Relaxed structures from a DFT study of these cases:
- the reaction Zr(HCOO)4* + 4 H* (on O) → Zr vacancy holding 4 H + Zr(HCOO)4(g) at a top Zr atom (originally bonded to 6 O) on bare monoclinic ZrO2(-111)
- the reaction Zr* + 4 HCOOH(g) → Zr vacancy holding 4 H + Zr(HCOO)4(g) at a top Zr atom (originally bonded to 6 O) on bare monoclinic ZrO2(-111)
- the etch reaction ZrO2(s) + 4 HCOOH(g) → Zr(HCOO)4(g) + 2 H2O(g) of bulk ZrO2 (P21/c)
- a top Zr atom (originally bonded to 6 O) carrying 4 HCOO (the surface has 4 H on its O atoms) on bare monoclinic ZrO2(-111)
- a top Zr atom (originally bonded to 6 O) carrying 3 HCOO (the surface has 3 H on its O atoms) on bare monoclinic ZrO2(-111)
- the reaction Zr(HCOO)3* + HCOOH(g) → Zr(HCOO)4* + H* (on O) at a top Zr atom (originally bonded to 6 O) on bare monoclinic ZrO2(-111)

They can include metastable forms and reference structures, such as a clean host or a free molecule. Learned potentials proposed many of the starting structures, and made any amorphous part.

A slab (4 H, 72 O and 35 Zr atoms), relaxed in r2SCAN+rVV10 with the first 36 atoms held:
111
Lattice="11.9703 0 0 -4.9808 11.1149 0 0 0 27.5" pbc="T T F"
O 8.003 3.232 6
O 2.352 6.937 6
O -3.298 10.642 6
O 10.682 0.442 6.446
O 5.031 4.147 6.446
O -0.619 7.852 6.446
O 4.436 0.532 6.537
O -1.214 4.237 6.537
O 5.106 7.942 6.537
O 8.232 0.659 6.926
Zr 9.528 2.347 6.899
O 2.582 4.364 6.926
Zr 3.877 6.052 6.899
O -3.069 8.069 6.926
Zr -1.773 9.757 6.899
O 1.8 2.027 7.142
O 8.12 5.732 7.142
O 2.47 9.437 7.142
Zr 3.832 2.599 7.155
Zr -1.819 6.304 7.155
Zr 4.501 10.009 7.155
Zr 6.307 0.128 7.431
Zr 0.589 0.353 7.428
Zr 0.657 3.833 7.431
Zr 6.909 4.058 7.428
Zr 6.976 7.538 7.431
Zr 1.258 7.763 7.428
O 5.876 2.143 7.948
O 0.226 5.848 7.948
O 6.546 9.553 7.948
O -0.562 2.257 8.149
O 5.758 5.962 8.149
O 0.108 9.667 8.149
O 8.593 3.098 8.498
O 2.943 6.803 8.498
O -2.708 10.508 8.498
O 3.77 2.956 9.147
O -1.874 6.65 9.14
O 4.441 10.352 9.134
O 6.685 0.206 9.503
O 1.049 3.92 9.515
O 7.358 7.625 9.518
O 0.253 0.316 9.721
O 6.56 4.014 9.743
O 0.898 7.7 9.733
Zr 5.558 2.067 10.056
Zr -0.124 5.768 10.071
Zr 6.2 9.488 10.055
O 4.248 0.486 10.216
O -1.392 4.16 10.227
O 4.927 7.875 10.243
Zr -0.281 2.289 10.274
Zr 6.048 5.998 10.302
Zr 0.394 9.695 10.28
Zr 8.609 3.591 10.532
Zr 2.955 7.303 10.5
Zr -2.684 11.029 10.509
O 9.745 1.723 10.604
O 4.087 5.429 10.599
O -1.566 9.143 10.599
Zr -2.847 7.553 10.746
Zr 8.442 0.132 10.754
Zr 2.804 3.836 10.769
O 2.436 9.28 11.046
O 1.76 1.908 11.107
O 8.116 5.6 11.07
O 7.297 1.963 11.286
O 1.648 5.675 11.318
O -4.008 9.428 11.284
O 4.593 2.979 11.682
O -1.104 6.62 11.694
O 5.243 10.368 11.664
O -0.244 2.709 12.347
O 0.395 10.207 12.293
O 6.088 6.424 12.36
O 8.791 3.645 12.643
O 3.301 7.34 12.641
O -2.417 11.075 12.667
O 8.074 0.012 12.795
H -1.034 3.024 12.813
O -3.231 7.498 12.803
O 2.478 3.769 12.9
Zr 7.898 5.46 13.315
Zr 2.076 9.251 13.345
Zr 1.472 1.812 13.382
Zr 2.091 5.778 13.399
Zr -3.642 9.481 13.37
Zr 7.757 2.049 13.452
O 0.902 7.568 13.521
Zr 4.578 3.282 13.661
Zr -1.186 7.059 13.689
Zr 5.132 10.706 13.679
O 0.221 0.174 13.76
O 5.775 1.522 13.808
Zr 5.076 7.292 13.84
O 6.587 3.882 13.923
O 6.438 8.874 13.889
Zr -0.512 10.975 13.891
O 0.273 5.395 14.322
O 3.951 5.424 14.301
O -1.767 9.073 14.257
O 3.957 9.123 14.343
O 9.392 1.346 14.421
O 3.353 1.751 14.358
O -2.447 5.729 14.423
H 0.101 4.475 14.626
O 0.988 10.06 14.79
O 0.587 2.713 14.956
O 6.628 6.366 14.968
H -0.253 2.36 15.269
H 6.381 5.602 15.499

A slab (4 H, 72 O and 35 Zr atoms), relaxed in r2SCAN+rVV10 with the first 36 atoms held:
111
Lattice="11.9703 0 0 -4.9808 11.1149 0 0 0 27.5" pbc="T T F"
O 8.003 3.232 6
O 2.352 6.937 6
O -3.298 10.642 6
O 10.682 0.442 6.446
O 5.031 4.147 6.446
O -0.619 7.852 6.446
O 4.436 0.532 6.537
O -1.214 4.237 6.537
O 5.106 7.942 6.537
O 8.232 0.659 6.926
Zr 9.528 2.347 6.899
O 2.582 4.364 6.926
Zr 3.877 6.052 6.899
O -3.069 8.069 6.926
Zr -1.773 9.757 6.899
O 1.8 2.027 7.142
O 8.12 5.732 7.142
O 2.47 9.437 7.142
Zr 3.832 2.599 7.155
Zr -1.819 6.304 7.155
Zr 4.501 10.009 7.155
Zr 6.307 0.128 7.431
Zr 0.589 0.353 7.428
Zr 0.657 3.833 7.431
Zr 6.909 4.058 7.428
Zr 6.976 7.538 7.431
Zr 1.258 7.763 7.428
O 5.876 2.143 7.948
O 0.226 5.848 7.948
O 6.546 9.553 7.948
O -0.562 2.257 8.149
O 5.758 5.962 8.149
O 0.108 9.667 8.149
O 8.593 3.098 8.498
O 2.943 6.803 8.498
O -2.708 10.508 8.498
O 3.77 2.954 9.143
O -1.873 6.654 9.146
O 4.447 10.361 9.132
O 6.684 0.211 9.504
O 1.046 3.915 9.512
O 7.362 7.632 9.513
O 0.256 0.307 9.727
O 6.554 4.008 9.746
O 0.9 7.702 9.736
Zr 5.555 2.068 10.057
Zr -0.114 5.766 10.06
Zr 6.2 9.486 10.057
O 4.243 0.479 10.203
O -1.39 4.168 10.237
O 4.923 7.879 10.22
Zr -0.284 2.284 10.27
Zr 6.042 5.997 10.278
Zr 0.394 9.695 10.28
Zr 2.961 7.309 10.51
Zr -2.677 11.016 10.511
O 9.741 1.732 10.602
Zr 8.609 3.606 10.557
O 4.084 5.424 10.599
O -1.564 9.132 10.614
Zr 8.448 0.139 10.746
Zr 2.804 3.833 10.762
Zr -2.856 7.531 10.763
O 2.447 9.288 11.039
O 1.757 1.899 11.11
O 8.092 5.615 11.055
O 7.299 1.97 11.29
O 1.647 5.675 11.308
O -4.006 9.399 11.307
O 4.565 2.951 11.68
O -1.086 6.625 11.698
O 5.251 10.384 11.659
O -0.266 2.672 12.342
O 6.057 6.439 12.322
O 0.42 10.232 12.283
O 8.796 3.677 12.673
O 3.285 7.354 12.653
O -2.409 11.064 12.666
O 8.085 0.018 12.792
H -1.071 2.964 12.797
O 2.451 3.768 12.884
O -3.184 7.462 12.861
Zr 7.707 5.514 13.344
Zr 2.126 9.265 13.336
Zr 1.475 1.807 13.363
Zr 7.754 2.059 13.434
Zr 2.11 5.783 13.381
Zr -3.631 9.481 13.377
O 0.888 7.592 13.486
Zr 4.543 3.288 13.665
Zr -1.103 7.118 13.651
Zr 5.142 10.719 13.678
O 0.248 0.193 13.799
O 6.532 3.865 13.798
O 5.779 1.523 13.855
Zr 5.153 7.27 13.922
O 6.443 8.935 13.861
Zr -0.478 10.984 13.888
O -1.717 9.06 14.243
O 0.275 5.406 14.33
O 3.926 5.385 14.277
O 9.401 1.378 14.408
O 3.336 1.742 14.356
O 3.974 9.149 14.366
O -2.413 5.719 14.545
H 0.201 4.449 14.604
O 6.661 6.38 14.804
O 1.01 10.043 14.78
O 0.584 2.799 14.923
H -2.013 4.929 14.921
H -0.209 2.37 15.265

A slab (4 H, 72 O and 35 Zr atoms), relaxed in r2SCAN+rVV10 with the first 36 atoms held:
111
Lattice="11.9703 0 0 -4.9808 11.1149 0 0 0 27.5" pbc="T T F"
O 8.003 3.232 6
O 2.352 6.937 6
O -3.298 10.642 6
O 10.682 0.442 6.446
O 5.031 4.147 6.446
O -0.619 7.852 6.446
O 4.436 0.532 6.537
O -1.214 4.237 6.537
O 5.106 7.942 6.537
O 8.232 0.659 6.926
Zr 9.528 2.347 6.899
O 2.582 4.364 6.926
Zr 3.877 6.052 6.899
O -3.069 8.069 6.926
Zr -1.773 9.757 6.899
O 1.8 2.027 7.142
O 8.12 5.732 7.142
O 2.47 9.437 7.142
Zr 3.832 2.599 7.155
Zr -1.819 6.304 7.155
Zr 4.501 10.009 7.155
Zr 6.307 0.128 7.431
Zr 0.589 0.353 7.428
Zr 0.657 3.833 7.431
Zr 6.909 4.058 7.428
Zr 6.976 7.538 7.431
Zr 1.258 7.763 7.428
O 5.876 2.143 7.948
O 0.226 5.848 7.948
O 6.546 9.553 7.948
O -0.562 2.257 8.149
O 5.758 5.962 8.149
O 0.108 9.667 8.149
O 8.593 3.098 8.498
O 2.943 6.803 8.498
O -2.708 10.508 8.498
O 3.77 2.946 9.147
O -1.873 6.656 9.13
O 4.435 10.36 9.136
O 6.689 0.196 9.51
O 1.054 3.916 9.512
O 7.347 7.632 9.511
O 0.251 0.326 9.712
O 0.908 7.701 9.734
O 6.561 4.011 9.756
Zr 5.567 2.069 10.057
Zr -0.117 5.777 10.075
Zr 6.183 9.49 10.052
O 4.268 0.478 10.246
O -1.388 4.166 10.225
O 4.919 7.873 10.242
Zr -0.293 2.296 10.274
Zr 6.06 5.997 10.302
Zr 0.398 9.688 10.284
Zr 2.957 7.291 10.526
Zr -2.677 11.018 10.476
O 9.754 1.72 10.632
Zr 8.615 3.609 10.561
O 4.089 5.427 10.612
O -1.578 9.152 10.57
Zr -2.86 7.553 10.719
Zr 8.441 0.122 10.772
Zr 2.808 3.848 10.759
O 1.764 1.902 11.099
O 8.137 5.616 11.054
O 2.435 9.269 11.072
O 7.305 1.951 11.296
O 1.635 5.661 11.339
O -4.019 9.454 11.265
O 4.588 2.966 11.675
O -1.093 6.688 11.659
O 5.227 10.362 11.667
O 6.118 6.445 12.328
O 0.35 10.056 12.334
O -0.197 2.772 12.363
O -2.399 11.1 12.632
O 8.833 3.642 12.65
O 3.259 7.328 12.687
H -1.024 3.053 12.788
O -3.247 7.561 12.785
O 3.065 11.09 12.828
O 2.477 3.731 12.891
Zr 1.548 1.761 13.263
Zr 7.779 2.061 13.439
Zr 7.889 5.528 13.401
Zr 2.088 9.167 13.377
Zr -3.699 9.541 13.35
Zr 2.177 5.72 13.457
Zr -1.249 7.278 13.619
O 0.215 0.241 13.693
Zr 4.614 3.276 13.657
O 0.851 7.39 13.701
Zr 5.086 10.687 13.687
O 5.786 1.487 13.821
O 6.607 3.846 13.83
Zr 5.225 7.22 13.926
O 6.423 8.967 13.92
Zr -0.489 10.969 13.909
O 4.06 5.344 14.229
O -2.224 5.802 14.348
O -1.856 9.182 14.306
O 9.432 1.368 14.407
O 3.333 1.739 14.36
O 3.94 9.108 14.381
O 6.759 6.387 14.813
O 0.966 9.989 14.808
O 1.072 5.013 15.049
H -0.424 2.36 15.063
O 0.526 2.558 15.073
H 0.66 3.568 15.166
H 0.658 5.552 15.726

A molecule (4 C, 4 H, 8 O and 1 Zr atoms), relaxed in r2SCAN+rVV10:
17
pbc="F F F"
Zr 0 -0.001 -0.001
O 0.9 0.83 1.844
C 1.53 1.694 1.159
O 1.401 1.714 -0.094
H 2.183 2.42 1.661
O -1.179 -1.233 -1.413
C -0.736 -0.555 -2.39
O 0.068 0.392 -2.18
H -1.055 -0.795 -3.413
O 1.824 -1.185 -0.411
C 1.438 -2.081 0.401
O 0.343 -1.943 1.01
H 2.057 -2.972 0.568
O -1.813 -0.165 1.262
C -2.232 0.942 0.83
O -1.542 1.589 -0.018
H -3.188 1.349 1.183

A slab (4 H, 72 O and 35 Zr atoms), relaxed in r2SCAN+rVV10 with the first 36 atoms held:
111
Lattice="11.9703 0 0 -4.9808 11.1149 0 0 0 27.5" pbc="T T F"
O 8.003 3.232 6
O 2.352 6.937 6
O -3.298 10.642 6
O 10.682 0.442 6.446
O 5.031 4.147 6.446
O -0.619 7.852 6.446
O 4.436 0.532 6.537
O -1.214 4.237 6.537
O 5.106 7.942 6.537
O 8.232 0.659 6.926
Zr 9.528 2.347 6.899
O 2.582 4.364 6.926
Zr 3.877 6.052 6.899
O -3.069 8.069 6.926
Zr -1.773 9.757 6.899
O 1.8 2.027 7.142
O 8.12 5.732 7.142
O 2.47 9.437 7.142
Zr 3.832 2.599 7.155
Zr -1.819 6.304 7.155
Zr 4.501 10.009 7.155
Zr 6.307 0.128 7.431
Zr 0.589 0.353 7.428
Zr 0.657 3.833 7.431
Zr 6.909 4.058 7.428
Zr 6.976 7.538 7.431
Zr 1.258 7.763 7.428
O 5.876 2.143 7.948
O 0.226 5.848 7.948
O 6.546 9.553 7.948
O -0.562 2.257 8.149
O 5.758 5.962 8.149
O 0.108 9.667 8.149
O 8.593 3.098 8.498
O 2.943 6.803 8.498
O -2.708 10.508 8.498
O 3.77 2.956 9.147
O -1.874 6.65 9.14
O 4.441 10.352 9.134
O 6.685 0.206 9.503
O 1.049 3.92 9.515
O 7.358 7.625 9.518
O 0.253 0.316 9.721
O 6.56 4.014 9.743
O 0.898 7.7 9.733
Zr 5.558 2.067 10.056
Zr -0.124 5.768 10.071
Zr 6.2 9.488 10.055
O 4.248 0.486 10.216
O -1.392 4.16 10.227
O 4.927 7.875 10.243
Zr -0.281 2.289 10.274
Zr 6.048 5.998 10.302
Zr 0.394 9.695 10.28
Zr 8.609 3.591 10.532
Zr 2.955 7.303 10.5
Zr -2.683 11.029 10.509
O 9.745 1.722 10.604
O 4.087 5.429 10.599
O -1.566 9.143 10.599
Zr -2.847 7.552 10.746
Zr 8.442 0.132 10.754
Zr 2.803 3.836 10.769
O 2.436 9.28 11.046
O 1.761 1.908 11.107
O 8.116 5.6 11.07
O 7.297 1.963 11.287
O 1.648 5.675 11.318
O -4.008 9.428 11.284
O 4.593 2.979 11.682
O -1.104 6.62 11.694
O 5.243 10.368 11.664
O -0.244 2.709 12.346
O 0.395 10.207 12.293
O 6.088 6.424 12.36
O 8.792 3.645 12.643
O 3.301 7.341 12.641
O -2.416 11.075 12.667
O 8.074 0.012 12.795
H -1.034 3.025 12.811
O -3.231 7.498 12.803
O 2.478 3.769 12.9
Zr 7.898 5.46 13.315
Zr 2.076 9.252 13.345
Zr 1.472 1.812 13.382
Zr 2.091 5.778 13.399
Zr -3.642 9.481 13.37
Zr 7.758 2.049 13.452
O 0.902 7.568 13.521
Zr 4.578 3.282 13.661
Zr -1.186 7.059 13.689
Zr 5.132 10.706 13.679
O 0.221 0.173 13.758
O 5.775 1.522 13.808
Zr 5.076 7.292 13.84
O 6.587 3.882 13.924
O 6.438 8.874 13.889
Zr -0.512 10.975 13.891
O 0.273 5.395 14.322
O 3.95 5.424 14.301
O -1.767 9.073 14.257
O 3.957 9.123 14.343
O 9.393 1.346 14.421
O 3.352 1.752 14.359
O -2.447 5.73 14.423
H 0.1 4.476 14.626
O 0.988 10.06 14.79
O 0.582 2.709 14.955
O 6.628 6.366 14.969
H -0.266 2.357 15.253
H 6.38 5.601 15.498

A slab (4 H, 72 O and 35 Zr atoms), relaxed in r2SCAN+rVV10 with the first 36 atoms held:
111
Lattice="11.9703 0 0 -4.9808 11.1149 0 0 0 27.5" pbc="T T F"
O 8.003 3.232 6
O 2.352 6.937 6
O -3.298 10.642 6
O 10.682 0.442 6.446
O 5.031 4.147 6.446
O -0.619 7.852 6.446
O 4.436 0.532 6.537
O -1.214 4.237 6.537
O 5.106 7.942 6.537
O 8.232 0.659 6.926
Zr 9.528 2.347 6.899
O 2.582 4.364 6.926
Zr 3.877 6.052 6.899
O -3.069 8.069 6.926
Zr -1.773 9.757 6.899
O 1.8 2.027 7.142
O 8.12 5.732 7.142
O 2.47 9.437 7.142
Zr 3.832 2.599 7.155
Zr -1.819 6.304 7.155
Zr 4.501 10.009 7.155
Zr 6.307 0.128 7.431
Zr 0.589 0.353 7.428
Zr 0.657 3.833 7.431
Zr 6.909 4.058 7.428
Zr 6.976 7.538 7.431
Zr 1.258 7.763 7.428
O 5.876 2.143 7.948
O 0.226 5.848 7.948
O 6.546 9.553 7.948
O -0.562 2.257 8.149
O 5.758 5.962 8.149
O 0.108 9.667 8.149
O 8.593 3.098 8.498
O 2.943 6.803 8.498
O -2.708 10.508 8.498
O 3.77 2.954 9.143
O -1.873 6.654 9.146
O 4.447 10.361 9.132
O 6.684 0.211 9.504
O 1.046 3.915 9.512
O 7.362 7.632 9.513
O 0.256 0.307 9.727
O 6.554 4.008 9.746
O 0.9 7.702 9.736
Zr 5.555 2.068 10.057
Zr -0.114 5.766 10.06
Zr 6.2 9.486 10.057
O 4.243 0.479 10.203
O -1.39 4.167 10.237
O 4.923 7.879 10.22
Zr -0.284 2.284 10.27
Zr 6.042 5.997 10.278
Zr 0.394 9.695 10.28
Zr 2.961 7.309 10.51
Zr -2.677 11.016 10.511
O 9.741 1.732 10.602
Zr 8.609 3.605 10.557
O 4.084 5.424 10.599
O -1.564 9.132 10.614
Zr 8.448 0.139 10.746
Zr 2.804 3.833 10.762
Zr -2.856 7.531 10.763
O 2.447 9.288 11.039
O 1.757 1.899 11.11
O 8.092 5.615 11.055
O 7.299 1.97 11.29
O 1.647 5.675 11.308
O -4.006 9.399 11.307
O 4.565 2.951 11.68
O -1.086 6.625 11.698
O 5.252 10.384 11.659
O -0.266 2.672 12.342
O 6.057 6.439 12.322
O 0.42 10.232 12.283
O 8.796 3.677 12.673
O 3.285 7.354 12.653
O -2.409 11.064 12.666
O 8.084 0.018 12.792
H -1.071 2.964 12.797
O 2.451 3.768 12.884
O -3.184 7.462 12.861
Zr 7.707 5.514 13.344
Zr 2.126 9.265 13.336
Zr 1.475 1.807 13.363
Zr 7.754 2.059 13.434
Zr 2.11 5.783 13.381
Zr -3.631 9.481 13.377
O 0.888 7.592 13.486
Zr 4.543 3.288 13.665
Zr -1.103 7.118 13.651
Zr 5.142 10.719 13.678
O 0.248 0.193 13.799
O 6.532 3.865 13.798
O 5.779 1.523 13.855
Zr 5.153 7.27 13.922
O 6.442 8.935 13.861
Zr -0.478 10.984 13.888
O -1.717 9.06 14.243
O 0.275 5.406 14.33
O 3.926 5.385 14.277
O 9.401 1.378 14.408
O 3.336 1.742 14.356
O 3.974 9.149 14.366
O -2.413 5.719 14.545
H 0.201 4.449 14.604
O 6.661 6.38 14.804
O 1.01 10.043 14.781
O 0.584 2.799 14.923
H -2.012 4.929 14.92
H -0.209 2.37 15.265
